Relaxed structures from a DFT study of a free-standing 1 nm diameter [100] nanowire of Ir (Fm-3m); 21 atoms per repeat

They can include metastable forms, forms that only their symmetry keeps from distorting, and reference structures, such as a clean host or a free molecule. Many lattices were held, and may come from another functional.

A wire (21 Ir atoms), relaxed in PBEsol:
21
Lattice="3.8524 0 0 0 19.6 0 0 -9.8 16.9741" pbc="T F F"
Ir 1.926 3.589 4.593
Ir 1.926 6.211 4.593
Ir 0 4.9 5.673
Ir 0 2.284 5.871
Ir 0 7.516 5.871
Ir 1.926 1.006 7.177
Ir 1.926 3.591 7.178
Ir 1.926 6.209 7.178
Ir 1.926 8.794 7.177
Ir 0 2.086 8.487
Ir 0 4.9 8.487
Ir 0 7.714 8.487
Ir 1.926 1.006 9.798
Ir 1.926 3.591 9.796
Ir 1.926 6.209 9.796
Ir 1.926 8.794 9.798
Ir 0 2.284 11.103
Ir 0 7.516 11.103
Ir 0 4.9 11.301
Ir 1.926 3.589 12.381
Ir 1.926 6.211 12.381

A wire (21 Ir atoms), relaxed in r2SCAN:
21
Lattice="3.8524 0 0 0 19.6 0 0 -9.8 16.9741" pbc="T F F"
Ir 1.926 3.58 4.566
Ir 1.926 6.22 4.566
Ir 0 4.9 5.645
Ir 0 2.268 5.855
Ir 0 7.532 5.855
Ir 1.926 0.979 7.167
Ir 1.926 3.581 7.168
Ir 1.926 6.219 7.168
Ir 1.926 8.821 7.167
Ir 0 2.058 8.487
Ir 0 4.9 8.487
Ir 0 7.742 8.487
Ir 1.926 0.979 9.807
Ir 1.926 3.581 9.806
Ir 1.926 6.219 9.806
Ir 1.926 8.821 9.807
Ir 0 2.268 11.119
Ir 0 7.532 11.119
Ir 0 4.9 11.33
Ir 1.926 3.58 12.408
Ir 1.926 6.22 12.408
